Relaxed structures: Pnma NaMgF3(001) on R-3 ZnSnF6(01-12)

2 cells of NaMgF3(001) on 3 of ZnSnF6(01-12), with [100] along [01-1-1]; the film is strained by +0.8% and −0.7% in the plane and −0.1% along its normal. The learned potential PET-MAD placed the film on the substrate, for up to three pairs of terminations. DFT then relaxed up to 6 Å on each side of the interface, with the rest of the substrate held and the rest of the film rigid, and the same atoms of each slab alone.

The interface (174 F, 28 Mg, 28 Na, 15 Sn and 15 Zn atoms), relaxed in r2SCAN+rVV10:
260
Lattice="0 5.4848 0 -15.0001 0 0 0 0 50.4" pbc="T T F"
F -11.791 4.758 6.892
F -6.791 4.758 6.892
F -1.791 4.758 6.892
F -13.511 2.898 8.144
F -8.511 2.898 8.144
F -3.511 2.898 8.144
F -14.153 0.159 8.201
F -9.153 0.159 8.201
F -4.153 0.159 8.201
Sn -12.523 4.571 8.636
Sn -7.523 4.571 8.636
Sn -2.523 4.571 8.636
Zn -14.989 1.805 8.836
Zn -9.989 1.805 8.836
Zn -4.989 1.805 8.836
F -11.631 0.788 9.23
F -6.631 0.788 9.23
F -1.631 0.788 9.23
F -10.963 3.456 9.218
F -5.963 3.456 9.218
F -0.963 3.456 9.218
F -13.174 4.374 10.509
F -8.174 4.374 10.509
F -3.174 4.374 10.509
F -14.212 1.616 10.651
F -9.212 1.616 10.651
F -4.212 1.616 10.651
F -11.593 2.421 11.89
F -6.593 2.421 11.89
F -1.593 2.421 11.89
F -10.874 5.192 11.885
F -5.874 5.192 11.885
F -0.874 5.192 11.885
Sn -10 1.39 12.441
Sn -5 1.39 12.441
Sn 0 1.39 12.441
Zn -12.5 4.132 12.441
Zn -7.5 4.132 12.441
Zn -2.5 4.132 12.441
F -13.391 0.372 12.982
F -8.391 0.372 12.982
F -3.391 0.372 12.982
F -14.13 3.082 12.988
F -9.13 3.082 12.988
F -4.13 3.082 12.988
F -10.739 1.165 14.264
F -5.739 1.165 14.264
F -0.739 1.165 14.264
F -11.761 3.894 14.3
F -6.761 3.894 14.3
F -1.761 3.894 14.3
F -13.37 1.977 15.576
F -8.37 1.977 15.576
F -3.37 1.977 15.576
F -14.109 4.687 15.581
F -9.109 4.687 15.581
F -4.109 4.687 15.581
Zn -10 0.927 16.123
Zn -5 0.927 16.123
Zn 0 0.927 16.123
Sn -12.5 3.669 16.123
Sn -7.5 3.669 16.123
Sn -2.5 3.669 16.123
F -10.891 2.651 16.664
F -5.891 2.651 16.664
F -0.891 2.651 16.664
F -11.63 5.361 16.67
F -6.63 5.361 16.67
F -1.63 5.361 16.67
F -13.239 3.444 17.945
F -8.239 3.444 17.945
F -3.239 3.444 17.945
F -14.261 0.689 17.982
F -9.261 0.689 17.982
F -4.261 0.689 17.982
F -11.609 1.481 19.263
F -6.609 1.481 19.263
F -1.609 1.481 19.263
F -10.87 4.256 19.258
F -5.87 4.256 19.258
F -0.87 4.256 19.258
Sn -10.008 0.462 19.8
Sn -5.004 0.46 19.821
Sn -0.001 0.464 19.813
Zn -12.509 3.208 19.76
Zn -7.503 3.206 19.781
Zn -2.502 3.203 19.786
F -9.123 2.147 20.33
F -14.129 2.167 20.32
F -4.141 2.152 20.345
F -13.374 4.937 20.299
F -8.391 4.934 20.321
F -3.398 4.92 20.345
F -0.665 0.249 21.643
F -10.758 0.289 21.617
F -1.851 2.841 21.65
F -6.787 2.919 21.647
F -11.689 2.962 21.569
F -5.654 0.263 21.691
F -9.256 3.788 22.75
F -13.348 1.047 22.785
F -14.112 3.763 22.813
F -8.461 1.042 22.855
F -4.108 3.817 23.147
F -3.517 1.132 23.27
Sn -12.525 2.74 23.321
Sn -7.698 2.775 23.384
Zn -10.042 0.002 23.503
Sn -2.449 2.773 23.514
Zn -14.837 5.47 23.614
Zn -5.118 0.009 23.685
F -1.503 4.46 23.808
F -11.666 4.404 23.927
F -6.864 4.478 23.885
F -0.832 1.725 24.026
F -11.009 1.706 24.053
F -6.208 1.786 24.239
F -8.725 2.608 25.08
F -13.206 2.561 25.163
F -13.796 5.425 25.326
F -2.947 2.846 25.407
F -9.633 5.416 25.427
F -5.112 5.288 25.643
F -2.226 0.17 26.054
F -0.341 3.628 26.322
Na -7.732 1.008 26.499
Na -11.599 1.236 26.527
Na -0.355 1.309 26.474
F -7.541 4.242 26.545
Mg -13.473 3.915 26.625
Mg -9.457 3.9 26.654
Na -3.839 1.354 26.837
F -11.451 3.825 26.808
Mg -5.725 4.002 26.991
Mg -2.108 3.999 26.951
F -3.944 3.722 27.539
F -6.087 2.158 27.609
F -9.274 2.254 27.693
F -13.581 2.281 27.771
F -1.766 2.283 27.931
F -13.594 5.021 28.232
F -9.36 4.99 28.304
F -6.133 4.995 28.561
F -1.674 4.954 28.599
F -11.448 1.027 28.819
F -3.938 0.987 29.006
Na -0.102 3.603 29.348
Na -11.468 4.153 29.29
Mg -13.311 1.163 29.375
Mg -9.592 1.179 29.361
Mg -5.815 1.216 29.43
Na -7.803 3.698 29.369
Mg -2.041 1.172 29.483
Na -3.891 4.277 29.664
F -7.713 1.407 29.835
F -0.151 1.367 29.949
F -9.938 2.837 30.424
F -5.473 2.854 30.449
F -12.928 2.811 30.452
F -2.458 2.785 30.544
F -12.917 0.051 30.96
F -9.914 0.094 30.987
F -5.482 0.136 31.079
F -2.445 0.098 31.091
F -7.692 4.112 31.554
F -0.192 4.112 31.554
Na -11.44 1.498 31.995
Na -3.94 1.498 31.995
Na -7.691 0.889 32.146
Na -0.191 0.889 32.146
Mg -13.315 3.937 32.07
Mg -9.566 3.936 32.07
Mg -5.815 3.937 32.07
Mg -2.066 3.936 32.07
F -11.439 3.763 32.584
F -3.939 3.763 32.584
F -13.697 2.307 33.116
F -9.183 2.309 33.118
F -6.196 2.307 33.116
F -1.683 2.309 33.118
F -13.695 5.05 33.654
F -9.187 5.05 33.655
F -6.195 5.05 33.654
F -1.687 5.05 33.655
F -11.439 1.025 34.188
F -3.939 1.025 34.188
Na -7.69 3.632 34.626
Na -0.19 3.632 34.626
Mg -13.317 1.194 34.702
Mg -9.565 1.194 34.702
Mg -5.817 1.194 34.702
Mg -2.065 1.194 34.702
Na -11.44 4.241 34.776
Na -3.939 4.241 34.776
F -7.693 1.366 35.218
F -0.193 1.366 35.218
F -12.939 2.824 35.749
F -5.439 2.824 35.749
F -9.949 2.82 35.75
F -2.449 2.82 35.75
F -12.938 0.08 36.286
F -9.949 0.078 36.284
F -5.438 0.08 36.286
F -2.449 0.078 36.284
F -7.692 4.112 36.817
F -0.192 4.112 36.817
Na -11.44 1.498 37.259
Na -3.94 1.498 37.259
Mg -13.315 3.937 37.333
Mg -9.566 3.936 37.333
Mg -5.815 3.937 37.333
Mg -2.066 3.936 37.333
Na -7.691 0.889 37.409
Na -0.191 0.889 37.409
F -11.439 3.763 37.847
F -3.939 3.763 37.847
F -13.697 2.307 38.38
F -9.183 2.309 38.381
F -6.196 2.307 38.38
F -1.683 2.309 38.381
F -13.696 5.076 38.923
F -9.187 5.075 38.923
F -6.196 5.076 38.923
F -1.687 5.075 38.923
F -11.44 1.029 39.506
F -3.94 1.029 39.506
Na -7.691 3.679 39.915
Na -0.19 3.679 39.915
Mg -13.317 1.215 40.002
Mg -9.562 1.215 40.001
Mg -5.817 1.215 40.002
Mg -2.062 1.215 40.001
Na -11.44 4.276 40.001
Na -3.94 4.276 40.001
F -7.69 1.423 40.528
F -0.19 1.423 40.528
F -13 2.935 40.918
F -9.884 2.933 40.919
F -5.5 2.935 40.918
F -2.384 2.933 40.919
F -13.044 0.085 41.623
F -9.837 0.083 41.62
F -5.544 0.085 41.623
F -2.337 0.083 41.62
Mg -13.248 3.835 42.587
Mg -9.631 3.835 42.587
Mg -5.748 3.835 42.587
Mg -2.131 3.835 42.587
F -7.689 4.241 42.633
F -0.189 4.241 42.633
Na -7.689 1.125 42.772
Na -0.189 1.125 42.772
Na -11.439 1.137 43.034
Na -3.939 1.137 43.034
F -11.439 4.225 43.232
F -3.939 4.225 43.232
F -13.382 2.197 43.527
F -9.493 2.199 43.528
F -5.882 2.197 43.527
F -1.993 2.199 43.528

The strained slab of Pnma NaMgF3(001) alone (84 F, 28 Mg and 28 Na atoms), relaxed in r2SCAN+rVV10:
140
Lattice="0 5.4848 0 -15.0001 0 0 0 0 30.72" pbc="T T F"
F -13.248 0.202 6.542
F -9.632 0.2 6.54
F -5.747 0.201 6.54
F -2.132 0.201 6.541
F -7.691 3.653 6.822
F -0.19 3.654 6.822
Na -7.69 1.259 7.034
Na -0.19 1.26 7.035
Na -11.438 1.27 7.269
Na -3.939 1.268 7.27
F -11.441 3.642 7.43
F -3.941 3.643 7.435
Mg -13.384 4.043 7.462
Mg -9.498 4.042 7.462
Mg -5.885 4.043 7.461
Mg -1.997 4.042 7.462
F -13.601 2.32 8.446
F -9.283 2.317 8.444
F -6.101 2.319 8.446
F -1.782 2.318 8.445
F -13.642 4.947 9.139
F -9.244 4.944 9.14
F -6.139 4.946 9.138
F -1.744 4.945 9.14
F -11.442 0.966 9.525
F -3.942 0.967 9.526
Mg -13.315 1.179 10.054
Mg -9.569 1.178 10.053
Mg -5.815 1.179 10.054
Mg -2.069 1.179 10.055
Na -7.688 3.598 10.054
Na -0.191 3.598 10.054
Na -3.942 4.204 10.145
Na -11.441 4.208 10.154
F -7.692 1.367 10.56
F -0.192 1.368 10.562
F -12.933 2.804 11.136
F -9.951 2.802 11.136
F -5.435 2.805 11.135
F -2.451 2.803 11.136
F -12.938 0.086 11.68
F -9.947 0.086 11.679
F -5.439 0.087 11.68
F -2.446 0.087 11.681
F -7.694 4.111 12.212
F -0.194 4.111 12.212
Na -11.441 1.497 12.654
Na -3.941 1.497 12.654
Mg -13.317 3.936 12.728
Mg -9.567 3.935 12.728
Mg -5.817 3.936 12.728
Mg -2.067 3.935 12.728
Na -7.693 0.887 12.804
Na -0.193 0.887 12.804
F -11.44 3.762 13.242
F -3.94 3.762 13.242
F -13.698 2.306 13.775
F -9.184 2.308 13.776
F -6.198 2.306 13.775
F -1.684 2.308 13.776
F -13.696 5.049 14.313
F -9.188 5.049 14.314
F -6.196 5.049 14.313
F -1.688 5.049 14.314
F -11.441 1.024 14.847
F -3.941 1.024 14.847
Na -7.691 3.631 15.285
Na -0.191 3.631 15.285
Mg -13.318 1.193 15.361
Mg -9.567 1.193 15.36
Mg -5.818 1.193 15.361
Mg -2.067 1.193 15.36
Na -11.441 4.24 15.434
Na -3.941 4.24 15.434
F -7.694 1.365 15.876
F -0.194 1.365 15.876
F -12.941 2.823 16.407
F -9.95 2.819 16.409
F -5.441 2.823 16.407
F -2.45 2.819 16.409
F -12.94 0.079 16.944
F -9.95 0.077 16.943
F -5.439 0.079 16.944
F -2.45 0.077 16.943
F -7.694 4.111 17.476
F -0.194 4.111 17.476
Na -11.441 1.497 17.917
Na -3.941 1.497 17.917
Mg -13.317 3.936 17.991
Mg -9.567 3.935 17.991
Mg -5.817 3.936 17.991
Mg -2.067 3.935 17.991
Na -7.693 0.887 18.068
Na -0.193 0.887 18.068
F -11.44 3.762 18.506
F -3.94 3.762 18.506
F -13.698 2.306 19.038
F -9.184 2.308 19.039
F -6.198 2.306 19.038
F -1.684 2.308 19.039
F -13.697 5.074 19.582
F -9.188 5.074 19.582
F -6.197 5.074 19.582
F -1.688 5.074 19.582
F -11.441 1.028 20.164
F -3.941 1.028 20.164
Na -7.692 3.678 20.574
Na -0.192 3.678 20.574
Mg -13.318 1.214 20.661
Mg -9.563 1.214 20.66
Mg -5.818 1.214 20.661
Mg -2.063 1.214 20.66
Na -11.442 4.275 20.659
Na -3.942 4.275 20.659
F -7.691 1.422 21.186
F -0.191 1.422 21.186
F -13.002 2.934 21.577
F -9.885 2.932 21.577
F -5.502 2.934 21.577
F -2.385 2.932 21.577
F -13.045 0.084 22.281
F -9.838 0.082 22.278
F -5.545 0.084 22.281
F -2.338 0.082 22.278
Mg -13.249 3.834 23.246
Mg -9.632 3.834 23.245
Mg -5.749 3.834 23.246
Mg -2.132 3.834 23.245
F -7.69 4.24 23.291
F -0.19 4.24 23.291
Na -7.69 1.123 23.43
Na -0.19 1.123 23.43
Na -11.441 1.136 23.692
Na -3.941 1.136 23.692
F -11.441 4.224 23.891
F -3.941 4.224 23.891
F -13.383 2.196 24.185
F -9.495 2.198 24.187
F -5.883 2.196 24.185
F -1.995 2.198 24.187
